Relaxed structures from a DFT study of the intrinsic stacking fault on (111) in a random zinc-blende Ga0.667In0.333As alloy

They can include metastable forms and reference structures, such as a clean host or a free molecule. Learned potentials proposed many of the starting structures, and made any amorphous part.

The alloy (As72Ga48In24), relaxed in r2SCAN:
144
Lattice="12.3309 -7.1192 0 0 14.2385 0 2.0552 1.1865 20.166" pbc="T T T"
In 12.358 4.74 0.341
In 10.296 -5.899 0.379
In 10.265 1.148 0.353
Ga 2.12 1.247 0.404
Ga 6.08 1.181 0.379
Ga 8.118 4.749 0.435
Ga 0.083 4.75 0.407
Ga 4.105 4.76 0.436
Ga 2.152 8.225 0.412
Ga 6.104 8.247 0.448
Ga 4.139 11.853 0.449
In 8.212 -2.374 0.466
As 6.02 1.091 2.845
As 12.354 -2.34 2.904
As 2.032 1.332 2.892
As 4.119 4.749 2.913
As 8.095 4.786 2.889
As 12.299 4.751 2.917
As 2.209 8.2 2.896
As 6.205 8.269 2.916
As 4.222 11.78 2.911
As 10.243 1.04 2.958
As 10.283 8.474 2.993
As 8.235 -2.378 3.091
Ga 6.163 -1.199 3.749
Ga 4.105 2.401 3.707
Ga 4.203 9.431 3.714
Ga 12.327 -4.651 3.772
Ga 10.314 -1.238 3.808
In 8.129 2.331 3.816
In 12.374 2.307 3.779
Ga 2.095 5.875 3.751
Ga 6.119 5.944 3.768
In 10.217 5.995 3.838
Ga 8.193 9.49 3.792
In 2.097 13.079 3.766
As 6.161 -1.045 6.205
As 4.219 2.421 6.2
As 2.095 5.787 6.239
As 4.25 9.414 6.188
As 12.199 -4.692 6.258
As 10.394 -1.099 6.277
As 6.174 5.907 6.272
As 8.187 9.364 6.265
As 12.243 2.455 6.394
As 1.924 12.981 6.376
As 8.217 2.402 6.453
As 10.241 5.923 6.46
In 8.236 -2.375 7.12
Ga 12.346 -2.367 7.068
In 2.055 1.237 7.139
Ga 6.164 1.219 7.131
Ga 4.17 4.713 7.095
Ga 6.184 8.226 7.138
In 2.079 8.28 7.118
Ga 10.22 8.293 7.128
Ga 10.281 1.221 7.153
Ga 8.184 4.774 7.19
In 4.136 11.844 7.186
Ga 12.261 4.758 7.263
As 12.355 -2.352 9.521
As 6.08 1.061 9.607
As 10.375 1.267 9.609
As 4.238 4.658 9.598
As 10.143 8.287 9.603
As 8.19 4.872 9.658
As 6.132 8.282 9.653
As 2.11 8.461 9.73
As 8.09 -2.439 9.754
As 2.166 1.123 9.759
As 12.324 4.803 9.753
As 4.122 11.823 9.821
In 12.306 -4.769 10.478
In 10.257 -1.175 10.548
Ga 4.172 2.334 10.489
In 8.17 2.386 10.483
Ga 12.363 2.423 10.483
Ga 6.151 5.947 10.504
In 2.127 5.964 10.507
Ga 10.234 5.979 10.469
Ga 8.157 9.454 10.512
Ga 2.095 13.027 10.536
Ga 6.121 -1.218 10.582
Ga 4.168 9.482 10.556
As 12.318 2.274 12.929
As 10.139 6.014 12.931
As 4.2 2.331 12.954
As 6.126 5.9 13
As 4.255 9.41 13.013
As 8.233 9.503 12.995
As 2.17 13.111 12.984
As 12.22 -4.615 13.072
As 6.189 -1.218 13.065
As 8.076 2.303 13.1
As 2.071 6.076 13.128
As 10.254 -1.14 13.179
Ga 4.185 0.02 13.834
In 10.235 3.557 13.832
Ga 8.126 7.153 13.786
Ga 6.213 10.644 13.806
Ga 10.221 -3.5 13.887
Ga 8.172 -0.006 13.918
Ga 12.32 0.021 13.924
In 2.102 3.593 13.907
Ga 6.116 3.555 13.87
Ga 4.161 7.116 13.901
In 12.318 7.146 13.872
In 2.093 10.638 13.871
As 8.116 7.157 16.248
As 10.404 -3.479 16.337
As 4.126 0.097 16.314
As 6.016 3.531 16.349
As 6.179 10.546 16.259
As 12.335 0.04 16.405
As 8.178 0.137 16.373
As 10.355 3.532 16.44
As 4.103 7.098 16.387
As 2.072 3.587 16.516
As 12.472 7.047 16.486
As 1.959 10.589 16.499
In 8.219 -2.355 17.22
Ga 12.387 -2.298 17.188
Ga 2.125 1.226 17.224
Ga 6.12 1.228 17.22
Ga 10.264 1.196 17.195
In 8.169 4.73 17.227
Ga 2.076 8.252 17.242
Ga 6.136 8.266 17.192
In 10.279 8.295 17.205
In 4.132 11.856 17.209
Ga 12.323 4.718 17.274
Ga 4.095 4.77 17.267
As 12.444 -2.253 19.647
As 10.119 1.228 19.645
As 6.139 1.16 19.723
As 2.212 1.266 19.668
As 4.166 4.769 19.75
As 12.191 4.82 19.708
As 2.196 8.25 19.711
As 6.195 8.251 19.698
As 10.157 8.264 19.816
As 4.25 11.761 19.827
As 8.138 11.764 19.831
As 8.157 4.737 19.852

The alloy (As72Ga48In24), relaxed in r2SCAN:
144
Lattice="12.3309 -7.1192 0 0 14.2385 0 -2.0552 1.1865 20.1622" pbc="T T T"
In 10.294 -5.886 0.418
In 8.202 -2.37 0.444
In 10.264 1.141 0.384
Ga 6.061 1.176 0.398
Ga 2.122 1.251 0.369
Ga 0.085 4.755 0.398
Ga 8.105 4.755 0.41
Ga 2.158 8.219 0.372
In 0.026 11.859 0.375
Ga 4.094 4.757 0.456
Ga 6.094 8.25 0.47
Ga 4.142 11.846 0.461
As 2.046 1.342 2.84
As 8.075 4.798 2.849
As 2.225 8.183 2.838
As 5.995 1.086 2.872
As 4.104 4.744 2.945
As 0.036 4.784 2.894
As 6.191 8.277 2.946
As 4.235 11.77 2.93
As 10.287 -5.739 3.042
As 10.25 1.02 2.998
As -0.019 11.861 2.959
As 8.229 -2.369 3.06
In 2.122 -1.125 3.732
Ga 4.162 9.418 3.739
Ga 8.171 -4.714 3.81
Ga 10.314 -1.287 3.811
Ga 6.177 -1.203 3.786
In 8.118 2.349 3.761
Ga 4.078 2.397 3.759
Ga 0.05 2.477 3.754
Ga 2.084 5.901 3.767
Ga 6.112 5.941 3.777
In 10.192 5.989 3.801
In 0.091 9.387 3.754
As 0.126 2.428 6.236
As 4.085 9.375 6.228
As 10.334 -1.35 6.285
As 6.266 -1.082 6.259
As 2.071 -1.037 6.334
As 4.118 2.404 6.28
As 2.068 5.912 6.27
As 6.136 5.926 6.282
As 8.065 9.53 6.283
As 8.124 2.461 6.379
As 10.129 5.847 6.402
As 0.164 9.4 6.359
In 10.274 -5.886 7.136
Ga 8.22 -2.365 7.054
In 10.277 1.15 7.141
Ga 6.149 1.241 7.116
Ga 2.094 1.253 7.137
Ga 0.08 4.712 7.132
Ga 4.101 4.764 7.093
Ga 6.092 8.266 7.093
In 4.151 -2.388 7.154
Ga 8.112 4.766 7.239
Ga 2.122 8.214 7.18
In 0.019 11.858 7.236
As 8.234 -2.352 9.511
As 1.989 1.085 9.612
As 6.248 1.271 9.579
As 0.132 4.666 9.624
As 4.095 4.864 9.587
As 6.027 8.263 9.575
As 10.31 1.342 9.749
As 8.196 4.807 9.735
As 2.041 8.274 9.681
As 10.393 -5.991 9.758
As 3.988 11.783 9.779
As 0.004 11.834 9.859
In 6.145 -1.166 10.544
In 10.336 -1.157 10.512
Ga 0.069 2.338 10.494
In 4.071 2.405 10.49
Ga 8.229 2.428 10.475
Ga 2.068 5.934 10.498
Ga 10.298 5.916 10.54
Ga 6.114 5.968 10.459
Ga 4.063 9.438 10.53
In 8.185 9.461 10.456
Ga 0.054 9.479 10.553
Ga 2.019 13.031 10.581
As 8.198 2.276 12.924
As 6.022 6.01 12.922
As 0.089 2.329 12.957
As 2.028 5.892 12.997
As 10.376 5.994 12.988
As 0.145 9.407 13.01
As 4.129 9.498 13.008
As 8.103 -4.619 13.055
As 10.288 -1.047 13.132
As 3.971 2.309 13.104
As 2.08 13.025 13.065
As 6.146 -1.136 13.175
Ga 0.07 0.018 13.833
In 6.126 3.562 13.845
Ga 4.02 7.147 13.794
Ga 2.103 10.644 13.801
Ga 6.115 -3.497 13.884
In 10.316 -3.534 13.903
Ga 4.065 -0.003 13.916
Ga 8.208 0.024 13.925
In 10.31 3.517 13.862
Ga 2.007 3.551 13.87
Ga 0.055 7.111 13.89
In 8.195 7.148 13.876
As 6.301 -3.474 16.333
As 0.014 0.097 16.314
As 1.908 3.526 16.346
As 4.019 7.153 16.254
As 2.072 10.543 16.255
As 8.225 0.041 16.406
As 4.076 0.138 16.372
As -0.001 7.099 16.376
As 10.295 -3.537 16.514
As 6.25 3.538 16.451
As 10.185 3.472 16.492
As 8.358 7.046 16.492
Ga 10.34 -5.897 17.232
In 4.109 -2.357 17.212
Ga 8.283 -2.298 17.188
Ga 10.297 1.133 17.231
Ga 2.013 1.222 17.214
Ga 6.156 1.203 17.201
In 4.054 4.726 17.233
Ga 2.035 8.26 17.184
In 6.172 8.307 17.215
In 0.025 11.858 17.207
Ga 8.221 4.717 17.286
Ga -0.013 4.774 17.253
As 8.332 -2.251 19.647
As 2.026 1.151 19.715
As 6.001 1.241 19.653
As -1.912 1.264 19.678
As 0.053 4.775 19.732
As 8.081 4.817 19.723
As 2.091 8.241 19.689
As -1.923 8.253 19.698
As 6.045 8.281 19.826
As 0.135 11.766 19.826
As 4.02 11.758 19.823
As 4.03 4.732 19.857

The alloy (As72Ga48In24), relaxed in r2SCAN:
144
Lattice="12.3309 -7.1192 0 0 14.2385 0 0 -2.3731 20.1644" pbc="T T T"
In 10.264 1.144 0.326
In 10.297 -5.895 0.384
Ga 4.148 -2.381 0.43
In 8.198 -2.37 0.449
Ga 2.121 1.245 0.371
Ga 6.07 1.169 0.404
Ga 0.077 4.746 0.426
Ga 4.102 4.744 0.425
Ga 8.117 4.74 0.423
Ga 2.155 8.226 0.393
In 0.032 11.859 0.408
Ga 6.103 8.248 0.486
As 2.044 1.333 2.846
As 4.239 -2.441 2.886
As 10.237 1.034 2.923
As 6.007 1.079 2.887
As 4.115 4.726 2.896
As 0.02 4.777 2.936
As 8.091 4.777 2.868
As 2.213 8.204 2.866
As 10.291 -5.744 2.998
As 12.317 4.749 2.999
As 6.202 8.284 2.969
As 8.217 -2.355 3.068
Ga 4.083 2.389 3.739
Ga 2.114 5.888 3.719
Ga 6.107 5.92 3.744
Ga 4.171 9.47 3.705
Ga 8.212 -4.701 3.803
Ga 6.158 -1.209 3.823
Ga 10.283 -1.23 3.801
In 2.144 -1.129 3.762
In 8.136 2.323 3.797
Ga 0.037 2.442 3.771
In 10.19 6.01 3.822
In 0.038 9.378 3.774
As 6.138 5.811 6.232
As 2.196 5.852 6.188
As 4.103 9.63 6.173
As 8.307 -4.659 6.275
As 6.164 -1.152 6.322
As 10.199 -1.113 6.272
As 0.053 2.228 6.254
As 4.121 2.354 6.254
As 2.173 -1.124 6.378
As 12.204 2.28 6.382
As 8.188 2.364 6.43
As 10.111 5.98 6.435
Ga 10.279 -5.896 7.092
Ga 4.151 -2.351 7.133
Ga 8.223 -2.319 7.083
Ga 6.133 1.204 7.147
In 0.014 4.727 7.102
Ga 4.141 4.671 7.118
In 6.16 8.298 7.123
Ga 2.128 1.19 7.153
Ga 10.2 1.171 7.23
Ga 8.126 4.716 7.171
In 12.324 4.766 7.186
In 2.091 8.278 7.188
As 10.302 -5.892 9.542
As 4.053 -2.508 9.608
As 8.322 -2.276 9.553
As 2.181 1.118 9.64
As 6.129 1.301 9.626
As 4.077 4.723 9.64
As 8.065 4.71 9.633
As 10.262 1.234 9.73
As 0.046 4.914 9.716
As 6.038 8.232 9.757
As 2.073 8.268 9.821
As 0.11 11.79 9.797
In 8.195 -4.71 10.532
Ga 2.132 -1.232 10.482
In 6.131 -1.172 10.482
Ga 10.298 -1.135 10.471
In 0.068 2.427 10.527
Ga 4.108 2.393 10.507
Ga 8.169 2.397 10.465
Ga 2.112 5.924 10.543
Ga 6.089 5.89 10.528
In 10.24 5.912 10.469
Ga 0.034 9.452 10.543
Ga 4.075 9.456 10.589
As 10.259 -1.291 12.92
As 2.152 -1.232 12.949
As 8.082 2.444 12.928
As 4.082 2.342 13.002
As 2.199 5.847 13.003
As 6.173 5.944 13.007
As 0.109 9.538 12.99
As 6.029 -1.257 13.099
As 0.018 2.519 13.144
As 10.161 6.063 13.065
As 4.132 9.457 13.069
As 8.197 -4.695 13.167
In 8.186 -0.005 13.841
Ga 6.078 3.592 13.794
Ga 4.151 7.082 13.812
Ga 2.126 10.696 13.831
Ga 6.117 -3.566 13.914
Ga 10.261 -3.538 13.926
In 0.048 0.027 13.901
Ga 4.066 -0.005 13.864
Ga 2.114 3.558 13.9
In 10.259 3.586 13.868
In 0.036 7.066 13.871
Ga 8.167 7.183 13.881
As 3.963 -0.023 16.342
As 6.07 3.599 16.257
As 4.119 6.989 16.265
As 8.353 7.207 16.332
As 2.071 10.781 16.311
As 10.279 -3.515 16.405
As 6.126 -3.421 16.367
As 8.31 -0.02 16.446
As 2.056 3.544 16.385
As 12.239 -0.091 16.499
As 0.017 0.025 16.513
As 10.414 3.494 16.484
Ga 10.336 -5.853 17.187
Ga 8.205 -2.358 17.192
Ga 4.069 -2.328 17.206
In 6.116 1.167 17.227
Ga 0.024 4.688 17.239
Ga 4.089 4.708 17.199
In 8.225 4.747 17.216
In 2.073 8.305 17.214
In 6.164 8.322 17.212
Ga 0.067 11.9 17.229
Ga 2.037 1.215 17.257
Ga 10.28 1.167 17.28
As 10.385 -5.81 19.648
As 8.052 -2.328 19.639
As 4.087 -2.401 19.706
As 0.151 -2.308 19.675
As 2.102 1.209 19.737
As 10.15 1.267 19.716
As 0.142 4.681 19.707
As 4.148 4.685 19.706
As 8.099 4.706 19.83
As 2.19 8.208 19.832
As 6.081 8.191 19.822
As 6.101 1.161 19.852

The alloy (As72Ga48In24), relaxed in r2SCAN:
144
Lattice="12.3309 -7.1192 0 0 14.2385 0 -2.0552 1.1865 20.1661" pbc="T T T"
In 10.308 -5.897 0.39
In 10.263 1.134 0.358
Ga 6.068 1.177 0.401
Ga 2.126 1.255 0.381
Ga 8.113 4.747 0.429
Ga 0.079 4.761 0.407
Ga 4.107 4.752 0.447
Ga 2.148 8.224 0.38
Ga 4.149 11.841 0.445
In 0.032 11.862 0.363
In 8.197 -2.382 0.471
Ga 6.109 8.245 0.476
As 6.002 1.096 2.876
As 2.045 1.35 2.858
As 4.116 4.742 2.928
As 0.017 4.798 2.906
As 8.079 4.791 2.874
As 2.189 8.199 2.852
As 4.236 11.766 2.908
As -0.015 11.878 2.944
As 10.304 -5.76 3.007
As 10.236 1.013 2.965
As 6.203 8.275 2.956
As 8.206 -2.391 3.095
In 2.136 -1.13 3.716
Ga 0.031 2.486 3.743
Ga 2.099 5.895 3.73
Ga 4.159 9.414 3.706
Ga 10.275 -1.274 3.815
Ga 6.154 -1.195 3.784
In 8.136 2.337 3.783
Ga 4.087 2.403 3.761
Ga 6.109 5.944 3.78
In 10.201 5.988 3.813
In 0.034 9.413 3.755
Ga 8.217 9.486 3.82
As 6.14 -1.059 6.247
As 0.042 2.519 6.209
As 2.161 5.893 6.201
As 4.096 9.335 6.166
As 10.165 -1.252 6.277
As 2.175 -1.107 6.31
As 4.118 2.413 6.273
As 6.172 5.904 6.273
As 8.328 9.376 6.287
As 8.188 2.387 6.405
As 10.18 5.857 6.416
As -0.126 9.559 6.352
Ga 10.299 -3.581 7.077
Ga 8.187 0.021 7.085
Ga 4.129 0.081 7.115
Ga 2.081 3.601 7.075
Ga 6.15 3.575 7.14
In 0.008 7.079 7.14
Ga 4.143 7.057 7.1
In 6.166 10.668 7.062
In 0.001 0.059 7.161
Ga 10.21 3.543 7.231
Ga 8.187 7.051 7.156
In 2.08 10.672 7.193
As 8.213 0.096 9.548
As 10.372 -3.615 9.559
As 3.967 -0.032 9.58
As 6.231 3.615 9.624
As 1.945 3.663 9.564
As 8.225 6.96 9.633
As 4.11 7.109 9.622
As 10.33 3.543 9.713
As 0.153 7.207 9.748
As 6.031 10.62 9.675
As 2.065 10.682 9.821
As 0.008 14.232 9.785
Ga 8.247 2.397 10.426
In 10.318 -1.15 10.509
In 6.121 -1.15 10.545
Ga 0.031 2.372 10.469
In 4.052 2.411 10.486
Ga 2.094 5.943 10.517
Ga 6.14 5.939 10.452
Ga 10.302 5.901 10.493
Ga 4.078 9.44 10.548
In 8.215 9.439 10.462
Ga 0.039 9.509 10.556
Ga 2.035 13.038 10.565
As 0.081 2.348 12.947
As 8.202 2.263 12.897
As 6.036 6 12.929
As 2.041 5.896 13.019
As 10.388 5.991 12.958
As 0.126 9.429 13.024
As 4.134 9.494 13.031
As 8.132 -4.627 13.068
As 10.278 -1.03 13.135
As 3.959 2.305 13.109
As 2.087 13.016 13.063
As 6.134 -1.138 13.182
Ga 0.074 0.025 13.812
In 6.129 3.547 13.836
Ga 4.035 7.142 13.813
Ga 2.101 10.641 13.814
Ga 6.13 -3.506 13.882
In 10.324 -3.514 13.921
Ga 4.058 -0.004 13.927
Ga 8.196 0.026 13.929
In 10.289 3.525 13.872
Ga 2.003 3.556 13.882
Ga 0.053 7.123 13.886
In 8.212 7.138 13.877
As 6.307 -3.476 16.334
As 0.016 0.1 16.298
As 4.021 7.154 16.271
As 2.069 10.544 16.266
As 8.219 0.045 16.408
As 4.069 0.137 16.38
As 1.904 3.529 16.357
As 6.252 3.53 16.446
As -0.001 7.103 16.377
As 10.295 -3.526 16.527
As 10.176 3.476 16.499
As 8.364 7.045 16.493
Ga 10.349 -5.894 17.222
In 4.115 -2.361 17.211
Ga 8.28 -2.292 17.197
Ga 10.296 1.134 17.227
Ga 2.009 1.223 17.22
Ga 6.15 1.198 17.209
In 4.06 4.721 17.232
Ga 2.033 8.263 17.199
In 6.179 8.305 17.22
In 0.021 11.863 17.203
Ga 8.215 4.718 17.292
Ga -0.014 4.78 17.266
As 8.33 -2.25 19.658
As 2.03 1.152 19.723
As 5.998 1.225 19.66
As -1.893 1.262 19.666
As 0.054 4.779 19.746
As 8.085 4.815 19.728
As 2.093 8.244 19.707
As -1.919 8.25 19.692
As 6.054 8.268 19.832
As 4.029 11.749 19.821
As 0.139 11.764 19.82
As 4.044 4.727 19.856

The alloy (As72Ga48In24), relaxed in r2SCAN:
144
Lattice="12.3309 -7.1192 0 0 14.2385 0 0 -2.3731 20.1627" pbc="T T T"
In 10.308 -5.895 0.399
In 10.26 1.142 0.355
Ga 6.069 1.178 0.395
Ga 2.121 1.257 0.382
Ga 8.115 4.748 0.433
Ga 0.078 4.762 0.41
Ga 4.101 4.756 0.442
Ga 2.147 8.224 0.382
In 0.032 11.869 0.381
Ga 4.151 -2.393 0.451
In 8.193 -2.376 0.466
Ga 6.107 8.245 0.474
As 4.247 -2.473 2.915
As 6.006 1.086 2.868
As 2.042 1.348 2.86
As 4.111 4.742 2.92
As 0.019 4.798 2.91
As 8.085 4.783 2.88
As 2.195 8.194 2.853
As 10.313 -5.764 3.019
As 10.235 1.023 2.96
As 12.322 4.758 2.966
As 6.207 8.269 2.95
As 8.21 -2.387 3.089
In 2.15 -1.13 3.726
Ga 4.093 2.4 3.733
Ga 2.097 5.896 3.741
Ga 4.166 9.41 3.7
Ga 8.219 -4.748 3.802
Ga 10.277 -1.262 3.801
Ga 6.162 -1.195 3.804
In 8.127 2.329 3.793
Ga 0.036 2.492 3.764
Ga 6.106 5.933 3.77
In 10.202 5.984 3.834
In 0.041 9.404 3.76
As 4.131 2.415 6.232
As 0.047 2.541 6.239
As 2.157 5.901 6.217
As 4.105 9.332 6.156
As 8.323 -4.849 6.261
As 10.165 -1.23 6.257
As 2.197 -1.097 6.321
As 6.149 -1.056 6.277
As 6.16 5.892 6.262
As 8.166 2.372 6.417
As 12.212 2.423 6.357
As 10.167 5.857 6.441
In 6.166 -3.577 7.073
Ga 10.276 -3.549 7.053
Ga 8.203 0.013 7.135
In 0.008 0.062 7.144
Ga 4.144 0.115 7.127
Ga 2.129 3.602 7.072
Ga 4.147 7.06 7.102
Ga 8.155 7.073 7.118
In 12.329 -0.052 7.185
Ga 10.197 3.516 7.206
Ga 6.131 3.569 7.153
In 2.09 10.67 7.172
As 10.261 -3.457 9.524
As 8.306 0.031 9.621
As 4.012 0.119 9.601
As 2.2 3.659 9.563
As 4.104 7.126 9.625
As 8.079 7.061 9.576
As 5.991 -3.606 9.686
As 10.297 3.387 9.669
As 6.153 3.558 9.652
As 0.097 -0.034 9.755
As 0.064 7.092 9.814
As 2.071 10.661 9.794
Ga 8.196 2.364 10.449
In 8.182 -4.731 10.532
Ga 2.113 -1.197 10.511
Ga 10.304 -1.18 10.455
In 6.118 -1.138 10.511
Ga 4.112 2.415 10.494
In 0.059 2.475 10.51
Ga 2.133 5.926 10.494
Ga 6.108 5.915 10.482
In 10.23 5.874 10.479
Ga 0.042 9.459 10.534
Ga 4.064 9.429 10.57
As 10.253 -1.303 12.918
As 8.083 2.433 12.925
As 2.15 -1.23 12.979
As 4.074 2.346 13.001
As 2.208 5.852 12.976
As 6.182 5.952 12.983
As 0.113 9.554 12.99
As 6.017 -1.253 13.128
As 0.014 2.553 13.136
As 10.163 6.049 13.081
As 4.132 9.427 13.065
As 8.2 -4.708 13.173
Ga 6.079 3.595 13.777
In 0.038 7.068 13.849
Ga 4.157 7.065 13.816
Ga 2.136 10.689 13.838
Ga 6.113 -3.578 13.907
Ga 10.253 -3.538 13.94
Ga 4.061 0.004 13.887
In 8.186 -0.012 13.853
In 0.043 0.051 13.889
Ga 2.114 3.573 13.899
In 10.254 3.574 13.884
Ga 8.169 7.172 13.888
As 6.073 3.6 16.244
As 4.121 6.978 16.265
As 8.352 7.2 16.338
As 2.076 10.774 16.315
As 10.274 -3.521 16.414
As 6.123 -3.427 16.366
As 3.962 -0.024 16.36
As 2.055 3.546 16.383
As 12.24 -0.09 16.483
As 0.016 0.033 16.506
As 8.31 -0.027 16.457
As 10.417 3.484 16.497
Ga 10.333 -5.859 17.197
Ga 8.202 -2.366 17.201
Ga 4.069 -2.334 17.218
In 6.117 1.173 17.229
Ga 0.019 4.694 17.229
Ga 4.092 4.701 17.198
In 8.228 4.741 17.218
In 2.076 8.297 17.212
In 6.163 8.319 17.211
Ga 0.072 11.907 17.218
Ga 2.035 1.219 17.26
Ga 10.281 1.157 17.288
As 10.382 -5.809 19.659
As 4.084 -2.403 19.721
As 0.158 -2.294 19.663
As 8.052 -2.331 19.651
As 2.104 1.221 19.74
As 10.145 1.262 19.725
As 0.132 4.694 19.693
As 4.147 4.688 19.702
As 8.109 4.71 19.831
As 2.192 8.209 19.83
As 6.081 8.191 19.82
As 6.098 1.175 19.854

The alloy (As72Ga48In24), relaxed in r2SCAN:
144
Lattice="12.3309 -7.1192 0 0 14.2385 0 2.0552 1.1865 20.1633" pbc="T T T"
In 10.304 -5.897 0.392
In 10.255 1.138 0.361
Ga 6.07 1.177 0.395
Ga 2.118 1.253 0.387
Ga 8.112 4.739 0.424
In 12.362 4.749 0.38
Ga 0.078 4.759 0.418
Ga 2.146 8.223 0.393
Ga 4.142 11.845 0.441
In 8.19 -2.384 0.458
Ga 4.102 4.754 0.451
Ga 6.103 8.245 0.464
As 12.353 -2.321 2.92
As 6.016 1.091 2.869
As 2.039 1.349 2.866
As 4.121 4.743 2.932
As 8.088 4.776 2.869
As 2.2 8.2 2.868
As 6.203 8.274 2.939
As 4.234 11.771 2.9
As 10.238 1.021 2.969
As 12.326 4.776 2.964
As 10.308 8.485 3.009
As 8.206 -2.391 3.078
Ga 4.094 2.391 3.735
Ga 4.173 9.426 3.707
In 2.152 13.117 3.75
Ga 12.361 -4.63 3.773
Ga 10.27 -1.271 3.804
Ga 6.153 -1.202 3.771
In 8.136 2.33 3.813
In 12.372 2.303 3.751
Ga 2.104 5.894 3.752
Ga 6.124 5.942 3.762
In 10.193 5.996 3.812
Ga 8.208 9.487 3.795
As 12.361 -4.595 6.249
As 6.132 -1.081 6.233
As 4.13 2.39 6.234
As 2.168 5.891 6.23
As 4.12 9.361 6.168
As 10.143 -1.254 6.261
As 12.206 2.45 6.345
As 6.19 5.907 6.25
As 8.303 9.377 6.255
As 8.173 2.372 6.444
As 10.153 5.871 6.415
As 2.196 13.144 6.351
Ga 10.246 -3.581 7.062
Ga 8.157 -0.013 7.101
In 12.311 -0.04 7.109
Ga 2.122 3.573 7.067
Ga 6.119 3.586 7.116
Ga 4.178 7.076 7.059
In 6.188 10.674 7.13
Ga 4.17 0.085 7.153
Ga 10.204 3.556 7.216
Ga 8.173 7.084 7.175
In 12.319 7.16 7.163
In 2.087 10.669 7.195
As 10.155 -3.641 9.534
As 2.154 3.515 9.549
As 8.066 -0.071 9.571
As 4.131 0 9.647
As 6.041 3.666 9.592
As 4.251 7.22 9.554
As 12.323 0.097 9.707
As 10.356 3.6 9.683
As 8.203 7.108 9.67
As 12.358 6.957 9.777
As 2.127 10.661 9.825
As 6.158 10.685 9.772
Ga 4.133 2.355 10.446
In 12.322 -4.77 10.466
Ga 6.12 -1.204 10.537
In 10.211 -1.207 10.542
In 8.156 2.386 10.473
Ga 12.366 2.406 10.511
Ga 10.241 5.93 10.496
In 2.147 5.975 10.504
Ga 6.153 5.968 10.49
Ga 4.169 9.473 10.537
Ga 8.192 9.463 10.502
Ga 2.135 13.034 10.519
As 4.184 2.33 12.929
As 6.184 -1.223 13.04
As 12.316 2.28 12.962
As 6.131 5.905 12.998
As 10.138 6 12.962
As 4.256 9.4 13.008
As 8.254 9.513 12.999
As 2.198 13.121 12.979
As 12.234 -4.602 13.069
As 8.065 2.299 13.099
As 2.084 6.091 13.131
As 10.236 -1.148 13.179
Ga 4.198 0.029 13.836
Ga 8.131 7.158 13.794
Ga 6.216 10.64 13.793
Ga 10.234 -3.501 13.901
Ga 8.159 -0.01 13.914
Ga 12.314 0.016 13.919
In 10.222 3.547 13.862
In 2.11 3.607 13.913
Ga 6.104 3.555 13.854
Ga 4.17 7.118 13.914
In 12.331 7.151 13.859
In 2.104 10.645 13.874
As 6.178 10.546 16.25
As 10.415 -3.48 16.347
As 4.135 0.103 16.313
As 6.011 3.532 16.338
As 8.122 7.162 16.256
As 12.333 0.036 16.402
As 8.176 0.137 16.37
As 4.11 7.103 16.394
As 10.357 3.532 16.465
As 2.077 3.591 16.522
As 12.478 7.046 16.48
As 1.967 10.594 16.501
In 8.219 -2.36 17.204
Ga 12.393 -2.296 17.199
Ga 2.127 1.225 17.221
Ga 6.124 1.232 17.22
Ga 10.261 1.192 17.2
In 8.16 4.73 17.225
Ga 2.072 8.252 17.234
Ga 6.142 8.27 17.199
In 10.288 8.295 17.215
In 4.136 11.862 17.21
Ga 12.333 4.721 17.284
Ga 4.097 4.776 17.268
As 10.106 1.222 19.649
As 12.439 -2.251 19.658
As 6.136 1.158 19.722
As 2.21 1.262 19.664
As 4.16 4.776 19.749
As 12.199 4.818 19.723
As 6.196 8.245 19.705
As 2.185 8.25 19.702
As 10.16 8.263 19.828
As 8.129 11.749 19.812
As 4.242 11.764 19.827
As 8.146 4.729 19.85
